Relaxed structures from a DFT study of one Rh atom on free-standing monolayer h-BN with a Stone-Wales defect

They can include metastable forms and reference structures, such as a clean host or a free molecule. Learned potentials proposed many of the starting structures, and made any amorphous part.

A slab (B36N36Rh, net moment 3 μB), relaxed in r2SCAN+rVV10:
73
Lattice="14.9964 0 0 -7.4982 12.9873 0 0 0 14" pbc="T T F"
B 4.378 0.351 6.032
B 6.874 0.353 6.012
B 9.37 0.353 6.012
B 11.865 0.35 6.029
N -0.627 1.808 6.043
N 1.877 1.809 6.026
N 4.375 1.796 6.029
N 6.873 1.796 6.017
N 9.371 1.796 6.019
N 11.87 1.796 6.037
B 0.625 2.528 6.015
B 3.126 2.522 6.019
B 5.623 2.517 6.018
B 8.122 2.517 6.016
B 10.622 2.517 6.025
B 13.119 2.522 6.034
N -1.877 3.965 6.013
N 0.624 3.968 5.987
N 3.125 3.965 5.999
N 5.623 3.961 6.009
N 8.122 3.96 6.015
N 10.621 3.961 6.019
B -0.627 4.686 5.995
B 1.875 4.686 5.987
B 4.375 4.683 5.999
B 6.873 4.681 6.008
B 9.372 4.681 6.013
B 11.87 4.683 6.011
N -3.125 6.126 6.003
N -0.626 6.127 5.989
N 1.874 6.128 5.983
N 4.373 6.126 5.992
N 6.873 6.124 6.003
N 9.372 6.124 6.008
B -1.876 6.847 5.995
B 0.624 6.848 5.984
B 3.124 6.847 5.985
B 5.623 6.845 5.995
B 8.122 6.845 6.004
B 10.622 6.845 6.004
N -4.374 8.287 6.004
N -1.875 8.289 5.995
N 0.624 8.29 5.986
N 3.122 8.289 5.985
N 5.621 8.287 5.993
N 8.122 8.288 6.003
B -3.124 9.01 6
B -0.625 9.011 5.992
B 1.873 9.011 5.987
B 4.371 9.009 5.989
B 6.87 9.006 5.999
B 9.374 9.006 6.005
N -5.621 10.449 6.012
N 6.868 10.449 6.003
N -3.122 10.451 6.006
N -0.625 10.453 5.999
N 1.872 10.453 5.994
N 4.369 10.451 5.995
B -4.368 11.176 6.021
B -1.873 11.175 6.007
B 0.624 11.175 5.999
B 3.12 11.175 5.999
B 5.615 11.175 6.009
B 8.122 11.153 6.012
N -6.874 12.607 5.987
N -4.36 12.612 6.048
N -1.871 12.617 6.015
N 0.624 12.618 6.007
N 3.118 12.617 6.011
N 5.606 12.612 6.037
B 1.888 0.354 6.123
B 14.355 0.351 6.122
Rh 0.609 0.233 8.017

A slab (B36N36Rh, net moment 3 μB), relaxed in r2SCAN+rVV10:
73
Lattice="14.9964 0 0 -7.4982 12.9873 0 0 0 14" pbc="T T F"
B 1.879 0.351 6.027
B 4.375 0.353 6.006
B 6.87 0.353 6.008
B 9.366 0.351 6.033
N -0.623 1.809 6.034
N 1.875 1.797 6.028
N 4.374 1.796 6.012
N 6.872 1.796 6.016
N 9.37 1.796 6.041
N 11.87 1.808 6.05
B 0.627 2.522 6.022
B 3.123 2.517 6.015
B 5.623 2.517 6.012
B 8.122 2.517 6.024
B 10.619 2.522 6.038
B 13.122 2.528 6.022
N -1.876 3.968 5.99
N 0.625 3.965 6
N 3.124 3.961 6.006
N 5.623 3.961 6.009
N 8.122 3.961 6.016
N 10.62 3.965 6.014
B -0.624 4.686 5.987
B 1.875 4.684 5.997
B 4.373 4.681 6.003
B 6.872 4.681 6.008
B 9.371 4.683 6.008
B 11.87 4.686 5.995
N -3.126 6.128 5.984
N -0.626 6.128 5.979
N 1.874 6.126 5.987
N 4.373 6.125 5.996
N 6.872 6.124 6
N 9.371 6.126 5.996
B -1.876 6.848 5.978
B 0.624 6.847 5.98
B 3.123 6.846 5.989
B 5.623 6.845 5.997
B 8.122 6.845 5.996
B 10.621 6.847 5.987
N -4.374 8.289 5.984
N -1.876 8.29 5.976
N 0.623 8.289 5.979
N 3.122 8.288 5.988
N 5.623 8.288 5.996
N 8.123 8.288 5.994
B -3.125 9.011 5.981
B -0.627 9.011 5.979
B 1.872 9.01 5.984
B 4.371 9.006 5.995
B 6.874 9.006 5.999
B 9.373 9.01 5.99
N 4.369 10.449 6.003
N 6.876 10.449 6.008
N -5.621 10.451 5.996
N -3.124 10.453 5.988
N -0.627 10.453 5.986
N 1.869 10.451 5.992
B -4.373 11.175 5.997
B -1.876 11.175 5.991
B 0.621 11.175 5.996
B 3.116 11.175 6.011
B 5.622 11.153 6.013
B 8.129 11.176 6.014
N -6.859 12.613 6.044
N -4.37 12.617 6.007
N -1.876 12.618 6
N 0.619 12.617 6.01
N 3.107 12.612 6.044
N 5.623 12.607 5.991
B 11.856 0.351 6.129
B 14.386 0.353 6.126
Rh 13.116 0.221 8.023

A slab (B36N36Rh, net moment 3 μB), relaxed in r2SCAN+rVV10:
73
Lattice="14.9964 0 0 -7.4982 12.9873 0 0 0 14" pbc="T T F"
N 1.187 0.169 5.657
B -7.071 12.508 6.501
B 2.058 0.541 6.77
N -4.355 12.661 7.244
N 1.89 1.85 7.412
B 8.007 11.06 7.413
B -4.416 11.216 7.407
B 0.632 2.592 7.529
N -5.68 10.464 7.51
B 4.369 0.373 7.56
N 0.619 4.022 7.623
N -3.176 10.485 7.601
N 4.368 1.817 7.676
N -0.6 1.916 7.712
B 3.127 2.552 7.666
N -1.895 3.984 7.729
B -0.649 4.713 7.698
B -3.166 9.04 7.7
B 9.338 9.023 7.733
B -1.914 11.195 7.697
N -1.896 12.635 7.721
B 6.852 0.365 7.835
B 5.613 2.53 7.829
B 13.113 2.53 7.79
N 3.109 3.982 7.825
B 1.863 4.718 7.759
B 11.852 4.697 7.798
N -3.153 6.144 7.788
N -0.657 6.154 7.758
B -1.909 6.872 7.767
B 0.593 6.868 7.82
B 10.595 6.862 7.814
N -4.41 8.308 7.752
N -1.917 8.317 7.758
B -0.664 9.031 7.803
N -0.668 10.472 7.802
N 6.859 1.806 7.868
N 9.362 1.802 7.944
N 11.872 1.797 7.945
B 8.112 2.523 7.92
B 10.619 2.518 7.922
N 5.607 3.969 7.926
N 8.109 3.966 7.937
N 10.609 3.966 7.871
B 4.357 4.691 7.923
B 9.359 4.685 7.903
N 1.848 6.149 7.854
N 9.352 6.132 7.886
B 8.103 6.846 7.934
N 0.585 8.307 7.863
N 8.096 8.293 7.89
B 1.833 9.02 7.947
N 6.816 10.42 7.872
B 0.584 11.187 7.893
N 0.598 12.628 7.903
B 9.351 0.358 7.953
B 6.858 4.685 7.961
N 4.347 6.129 7.993
N 6.854 6.128 8
B 5.597 6.838 8.03
B 3.095 6.853 7.956
N 3.081 8.289 8.002
B 4.328 8.994 8.045
B 6.834 8.978 7.972
N 1.827 10.46 7.971
B 5.547 11.141 8.041
B 3.077 11.176 8.024
N 3.094 12.618 8.012
B 11.859 0.35 8.054
N 5.587 8.276 8.07
N 4.311 10.426 8.053
N 5.533 12.541 8.202
Rh 14.853 0.167 8.343

A slab (B36N36Rh, net moment 3 μB), relaxed in r2SCAN+rVV10:
73
Lattice="14.9964 0 0 -7.4982 12.9873 0 0 0 14" pbc="T T F"
N 1.517 0.16 5.675
B -6.642 12.002 5.731
Rh 14.591 0.043 6.772
B 2.153 0.59 6.905
B 7.985 11.009 7.202
N -0.611 1.905 7.423
N 1.927 1.915 7.449
B 0.638 2.592 7.548
N -4.355 12.682 7.509
N -5.694 10.48 7.551
B -4.422 11.234 7.611
N 5.483 12.537 7.616
B 13.126 2.524 7.697
N 6.768 10.381 7.652
N 11.856 1.798 7.821
B 9.32 9.031 7.824
B 5.52 11.109 7.795
B 4.362 0.391 7.866
B 11.813 0.357 7.853
B 3.123 2.58 7.87
N -1.897 3.977 7.86
N 0.612 4.007 7.862
B -0.652 4.706 7.922
N -4.426 8.32 7.923
B -3.179 9.049 7.943
N -3.193 10.498 7.873
N 4.362 1.833 7.963
B 10.611 2.525 7.98
N 10.601 3.971 7.997
B 11.85 4.695 7.951
N -3.161 6.146 7.988
B -1.917 6.873 8.028
B 10.585 6.868 7.993
N -1.931 8.322 8.044
N 8.08 8.297 7.957
B 6.81 8.981 7.97
B -1.932 11.205 8.02
B 9.334 0.368 8.136
N 9.355 1.81 8.1
B 5.603 2.542 8.138
N 3.101 3.997 8.121
B 1.846 4.713 8.069
B 9.352 4.693 8.08
N 9.342 6.14 8.056
N -0.667 6.15 8.053
B 8.092 6.856 8.091
B -0.68 9.036 8.133
N 4.306 10.434 8.123
N -0.685 10.479 8.139
N -1.912 12.645 8.058
N 3.078 12.627 8.085
B 6.838 0.375 8.152
N 6.851 1.816 8.172
B 8.104 2.534 8.156
N 5.6 3.981 8.232
N 8.102 3.976 8.161
B 4.346 4.701 8.245
B 6.851 4.696 8.22
N 1.831 6.147 8.218
N 6.846 6.14 8.221
B 0.578 6.867 8.166
N 0.569 8.311 8.217
N 5.576 8.287 8.22
B 4.318 8.999 8.237
N 1.819 10.469 8.246
B 0.569 11.195 8.2
B 3.067 11.183 8.162
N 0.584 12.637 8.191
N 4.337 6.139 8.325
B 5.588 6.849 8.276
B 3.079 6.855 8.304
N 3.069 8.296 8.321
B 1.82 9.024 8.271

A slab (B36N36Rh, net moment 3 μB), relaxed in r2SCAN+rVV10:
73
Lattice="14.9964 0 0 -7.4982 12.9873 0 0 0 14" pbc="T T F"
N 1.273 0.279 5.72
Rh 14.129 0.579 5.977
B -6.894 12.276 6.316
B 2.103 0.59 6.885
N 5.423 12.524 7.137
N -0.636 1.997 7.241
B 8.069 10.966 7.282
N -4.361 12.66 7.394
N 1.908 1.894 7.482
B 0.637 2.594 7.529
B 5.546 11.144 7.519
B 11.806 0.335 7.551
N 11.846 1.802 7.636
B 13.094 2.563 7.613
N -5.652 10.421 7.641
N 6.807 10.386 7.599
B -4.408 11.204 7.589
B 4.359 0.374 7.759
N 4.358 1.818 7.899
B 10.607 2.519 7.885
B 3.12 2.565 7.87
N -1.902 3.979 7.931
N 0.608 3.989 7.939
B 9.346 9.003 7.946
N 4.329 10.448 7.899
N -3.174 10.482 7.855
B -1.915 11.193 7.945
N -1.907 12.634 7.939
N 3.077 12.622 7.867
B 6.842 0.366 8.032
B 9.339 0.361 7.977
N 9.352 1.804 7.978
N 10.601 3.962 8.014
B -0.65 4.699 8.008
B 11.846 4.691 8.034
B -3.165 9.036 8.006
B 6.823 8.988 7.967
B 3.082 11.179 7.951
N 6.851 1.807 8.073
B 5.602 2.53 8.07
B 8.104 2.525 8.076
N 3.103 3.982 8.125
N 8.101 3.967 8.142
B 1.849 4.701 8.112
B 9.352 4.684 8.117
N -3.153 6.134 8.121
N -0.658 6.14 8.142
B -1.908 6.864 8.129
B 10.595 6.853 8.123
N -4.404 8.297 8.056
N -1.916 8.311 8.104
N 5.583 8.288 8.145
N 8.09 8.293 8.058
B -0.664 9.028 8.118
B 4.335 9.018 8.099
N -0.669 10.47 8.063
N 1.835 10.465 8.094
B 0.586 11.188 8.074
N 0.59 12.63 8.052
N 5.599 3.969 8.19
B 4.35 4.694 8.218
B 6.85 4.688 8.204
N 1.841 6.14 8.23
N 6.846 6.132 8.234
N 9.347 6.13 8.16
B 5.592 6.85 8.239
B 0.59 6.862 8.193
B 8.096 6.85 8.168
N 0.585 8.306 8.188
N 3.088 8.303 8.215
B 1.836 9.024 8.171
N 4.343 6.135 8.28
B 3.092 6.859 8.257

A slab (B36N36Rh, net moment 3 μB), relaxed in r2SCAN+rVV10:
73
Lattice="14.9964 0 0 -7.4982 12.9873 0 0 0 14" pbc="T T F"
Rh -6.939 12.024 5.862
N 1.932 1.949 6.419
N 0.628 4.107 6.503
B 3.173 2.608 6.585
B 0.716 2.7 6.553
N 3.149 4.049 6.592
B 1.891 4.787 6.599
B -0.637 4.736 6.809
N 1.848 6.199 6.83
B 1.727 0.587 6.873
N 4.365 1.837 6.871
B 4.386 4.716 6.864
N -0.674 6.176 6.932
N -0.393 1.899 6.975
B 5.629 2.527 6.998
N -1.829 3.926 7.024
N 5.632 3.97 6.972
B 0.579 6.897 6.963
B 4.268 0.41 7.127
N 4.349 6.134 7.068
B -1.925 6.884 7.12
B 3.092 6.867 7.08
N 6.873 1.799 7.184
B 13.235 2.454 7.167
N 8.142 3.934 7.232
B 6.882 4.66 7.17
B 11.901 4.655 7.171
N -3.145 6.118 7.194
N -1.962 8.334 7.223
N 0.552 8.324 7.175
B -0.707 9.048 7.249
N -4.545 12.737 7.248
B 6.825 0.363 7.286
N 0.237 0.652 7.288
B 8.149 2.492 7.258
N 10.666 3.913 7.275
B 9.398 4.643 7.288
N 6.856 6.091 7.32
N 9.367 6.092 7.349
B 5.586 6.799 7.344
B 10.594 6.844 7.323
B -3.221 9.063 7.337
N -0.721 10.49 7.346
B -1.984 11.222 7.333
N -1.966 12.663 7.272
N 11.988 1.722 7.426
N 9.414 1.768 7.376
B 10.7 2.46 7.359
B 8.105 6.802 7.439
N -4.451 8.307 7.395
N 3.051 8.271 7.365
B 1.805 9.015 7.354
N -3.263 10.524 7.369
B 0.55 11.186 7.427
B -4.537 11.275 7.42
N 0.587 12.626 7.419
B 9.376 0.328 7.481
N 1.796 10.45 7.51
N 5.539 8.192 7.646
N 8.072 8.232 7.629
B 4.289 8.931 7.649
B 9.283 9.017 7.556
N -5.781 10.5 7.616
B 11.941 0.27 7.7
B 3.056 11.136 7.694
N 3.129 12.586 7.657
B 6.786 8.871 7.83
N 4.252 10.348 7.872
B 7.885 11.098 7.947
B 7.073 12.562 7.877
N 5.614 12.442 8.002
N 6.734 10.243 8.138
B 5.497 11.002 8.064

A slab (B36N36Rh, net moment 3 μB), relaxed in r2SCAN+rVV10:
73
Lattice="14.9964 0 0 -7.4982 12.9873 0 0 0 14" pbc="T T F"
N 6.784 10.253 5.946
B 5.552 11.008 6.012
B 7.944 11.102 6.024
N 5.674 12.443 6.025
B 7.13 12.582 6.07
B 6.839 8.872 6.2
N 4.309 10.356 6.2
N -5.711 10.48 6.183
B 11.995 0.283 6.282
N 8.127 8.226 6.324
B 9.345 9 6.319
B 3.112 11.147 6.343
N 3.185 12.596 6.348
N 5.594 8.198 6.403
B 4.346 8.94 6.414
B 9.429 0.337 6.506
N 0.301 0.719 6.477
N 12.038 1.741 6.49
B 8.158 6.799 6.531
N -4.387 8.304 6.48
N -3.193 10.52 6.529
N 1.853 10.461 6.515
B -4.473 11.255 6.465
N 9.464 1.777 6.593
B 10.751 2.471 6.581
N 9.421 6.094 6.59
B 10.65 6.846 6.587
B -3.158 9.063 6.559
N -0.663 10.498 6.624
B -1.928 11.223 6.609
B 0.606 11.195 6.568
N 0.639 12.635 6.568
N -4.511 12.746 6.633
B 6.876 0.369 6.694
B 8.2 2.498 6.724
B 13.294 2.482 6.699
N 10.716 3.923 6.656
B 9.45 4.647 6.665
B 11.953 4.666 6.749
N -3.09 6.127 6.723
N 6.909 6.094 6.692
B 5.64 6.803 6.692
N -1.903 8.339 6.705
N 3.107 8.282 6.688
B 1.861 9.027 6.677
B -0.65 9.056 6.718
N -1.919 12.668 6.692
B 4.32 0.416 6.833
N 6.922 1.804 6.807
N -0.327 1.954 6.798
N 8.192 3.939 6.75
B 6.933 4.663 6.836
B -1.871 6.893 6.812
N 0.607 8.336 6.828
B 1.738 0.638 6.923
N -1.778 3.947 6.883
B 5.679 2.53 6.999
N 5.682 3.972 7.043
N 4.403 6.141 6.976
N -0.623 6.191 7.027
B 0.631 6.909 7.034
B 3.146 6.876 6.964
N 4.41 1.837 7.106
B -0.59 4.752 7.129
B 4.437 4.721 7.162
N 1.899 6.211 7.194
B 0.754 2.725 7.311
B 3.214 2.615 7.371
N 0.669 4.124 7.449
N 3.196 4.054 7.413
B 1.936 4.796 7.399
N 1.963 1.963 7.451
Rh -6.005 11.747 8.054

A slab (B36N36Rh, net moment 3 μB), relaxed in r2SCAN+rVV10:
73
Lattice="14.9964 0 0 -7.4982 12.9873 0 0 0 14" pbc="T T F"
Rh 5.611 8.54 5.335
N 6.804 10.301 6.943
B 6.878 8.88 7.13
B 5.56 11.061 7.119
N 4.31 10.414 7.245
B 7.952 11.112 7.246
B 4.329 8.965 7.275
N 5.697 12.482 7.312
N 5.606 8.229 7.418
N 8.157 8.252 7.403
B 9.354 9.044 7.519
N -5.726 10.52 7.493
B 3.112 11.185 7.456
B 7.142 12.581 7.485
B 12.003 0.311 7.579
B 8.178 6.832 7.633
N 3.09 8.299 7.584
N 1.846 10.495 7.585
N 3.19 12.631 7.567
B 9.432 0.367 7.738
N 6.923 6.123 7.748
B 5.652 6.816 7.687
N -4.386 8.337 7.723
B 1.854 9.053 7.677
B 0.601 11.227 7.722
N 9.473 1.804 7.85
N 12.047 1.757 7.84
N 9.433 6.122 7.772
B 10.658 6.878 7.81
B -3.169 9.104 7.815
N -0.674 10.535 7.803
N -3.224 10.567 7.818
B -4.515 11.302 7.775
N 0.638 12.667 7.778
B 6.873 0.4 7.92
B 8.209 2.528 7.935
B 10.761 2.495 7.875
N 10.727 3.949 7.924
N 8.204 3.969 7.922
B 6.946 4.696 7.939
B 9.463 4.677 7.872
N 4.406 6.173 7.945
B 3.144 6.91 7.919
N -1.908 8.377 7.918
N 0.604 8.367 7.894
B -0.655 9.092 7.873
B -1.943 11.261 7.857
N -1.928 12.703 7.945
N 0.311 0.658 8.025
N 6.931 1.836 8.009
B 11.964 4.691 8.016
N -3.083 6.154 7.963
B -1.868 6.928 8.022
N -4.539 12.767 8.018
B 4.304 0.444 8.1
B 13.304 2.486 8.08
N 5.691 4.012 8.134
B 0.636 6.944 8.116
B 1.784 0.695 8.23
B 5.689 2.568 8.158
N -1.766 3.967 8.176
B 4.449 4.766 8.21
N -0.614 6.225 8.194
N 1.909 6.248 8.223
N -0.332 1.932 8.277
N 4.422 1.881 8.292
B -0.577 4.788 8.346
B 3.246 2.679 8.533
N 3.216 4.113 8.51
B 1.954 4.846 8.495
B 0.771 2.765 8.599
N 0.695 4.171 8.63
N 2.002 2.03 8.665

A slab (B36N36Rh, net moment 3 μB), relaxed in r2SCAN+rVV10:
73
Lattice="14.9964 0 0 -7.4982 12.9873 0 0 0 14" pbc="T T F"
N 0.671 4.076 5.744
N 3.175 4.035 5.808
B 1.925 4.765 5.782
N -0.419 1.845 5.92
B 3.191 2.605 5.927
B 0.733 2.675 5.855
B -0.605 4.716 5.867
B 4.423 4.723 5.916
N -0.628 6.158 5.916
N 1.895 6.19 5.853
B 0.624 6.883 5.927
N 4.389 1.822 6.016
N 1.945 1.952 6.006
B 5.65 2.524 6.039
N -1.81 3.91 5.997
N 5.658 3.97 6.001
N 4.403 6.157 5.989
B -1.88 6.864 6.043
B 3.145 6.88 5.988
B 4.288 0.376 6.11
N 0.142 0.51 6.131
N 6.892 1.795 6.133
B 13.228 2.435 6.096
B 11.925 4.642 6.092
B 6.91 4.672 6.107
N -3.103 6.1 6.104
N -1.903 8.311 6.111
N 0.605 8.317 6.052
B -0.654 9.033 6.111
B 6.841 0.355 6.181
B 8.16 2.499 6.177
B 10.696 2.469 6.25
N 8.162 3.941 6.154
N 10.678 3.916 6.168
B 9.419 4.649 6.182
N 6.897 6.112 6.189
N 9.4 6.095 6.232
B 5.647 6.845 6.178
B 10.641 6.826 6.209
N 3.117 8.301 6.161
B -3.158 9.032 6.218
B 1.858 9.021 6.172
N -3.194 10.486 6.239
N -0.67 10.474 6.176
B -1.933 11.196 6.186
B 0.591 11.18 6.247
N -1.938 12.639 6.164
N -4.518 12.666 6.186
B 9.37 0.333 6.331
B 1.726 0.556 6.268
N 11.968 1.727 6.331
N 9.416 1.774 6.265
B 8.145 6.819 6.302
N -4.383 8.276 6.281
N 1.844 10.454 6.306
N 0.601 12.62 6.261
N 5.62 8.267 6.383
B 4.359 8.98 6.389
B -4.464 11.211 6.371
N 8.124 8.251 6.489
B 9.365 8.985 6.473
B 3.095 11.148 6.487
N 3.112 12.592 6.494
B 11.88 0.295 6.621
B 6.864 8.955 6.606
N 4.326 10.393 6.616
N -5.659 10.425 6.657
B 5.55 11.059 6.928
N 6.834 10.351 6.97
N 5.511 12.495 7.055
B 8.118 11.014 7.202
B 6.877 12.852 7.165
Rh -6.581 12.713 8.256

A slab (B36N36Rh, net moment 3 μB), relaxed in r2SCAN+rVV10:
73
Lattice="14.9964 0 0 -7.4982 12.9873 0 0 0 14" pbc="T T F"
Rh -6.899 12.205 5.386
B 8.077 10.922 6.889
B 6.976 12.823 6.85
N 5.575 12.495 7.097
N 6.811 10.315 7.258
B 5.559 11.062 7.285
B 11.92 0.298 7.484
N -5.676 10.425 7.474
N 4.332 10.401 7.613
N 3.133 12.601 7.616
N 11.987 1.739 7.746
B 6.85 8.939 7.654
B 9.356 8.989 7.711
B -4.49 11.233 7.695
B 3.1 11.158 7.682
B 9.382 0.34 7.76
N 0.247 0.573 7.79
N 9.423 1.781 7.828
B 10.709 2.473 7.848
N 8.118 8.248 7.75
N -3.211 10.508 7.841
N 0.602 12.631 7.824
N -4.556 12.709 7.841
B 6.837 0.366 7.905
B 8.163 2.503 7.949
B 8.143 6.818 7.932
N -4.388 8.284 7.884
N 5.61 8.262 7.901
B -3.166 9.048 7.909
B 4.356 8.988 7.866
N -0.679 10.487 7.927
N 1.843 10.463 7.853
B -1.945 11.212 7.887
B 0.587 11.19 7.865
N -1.952 12.657 7.899
B 4.273 0.397 7.986
B 1.728 0.617 8.01
N 6.888 1.804 7.988
B 13.252 2.437 8.011
N 8.162 3.943 8.019
N 10.685 3.92 7.965
B 9.422 4.65 7.986
N 9.401 6.097 7.966
B 10.64 6.831 7.969
N -1.909 8.324 8.034
B -0.66 9.046 8.034
B 1.854 9.032 8.028
B 11.932 4.645 8.063
B 6.909 4.672 8.117
N -3.101 6.106 8.063
N 6.894 6.112 8.065
B 5.64 6.842 8.096
B -1.881 6.874 8.129
N 0.599 8.328 8.14
N 3.11 8.307 8.082
N -0.396 1.847 8.184
N 4.379 1.83 8.204
B 5.646 2.529 8.153
N -1.801 3.913 8.172
N 5.654 3.971 8.244
N -0.632 6.166 8.297
N 4.394 6.156 8.29
B 0.618 6.893 8.306
B 3.137 6.886 8.283
B -0.608 4.721 8.375
B 4.417 4.723 8.375
N 1.886 6.195 8.432
N 1.947 1.936 8.507
B 3.192 2.603 8.458
B 0.719 2.668 8.506
N 3.173 4.037 8.55
N 0.656 4.077 8.614
B 1.915 4.769 8.568
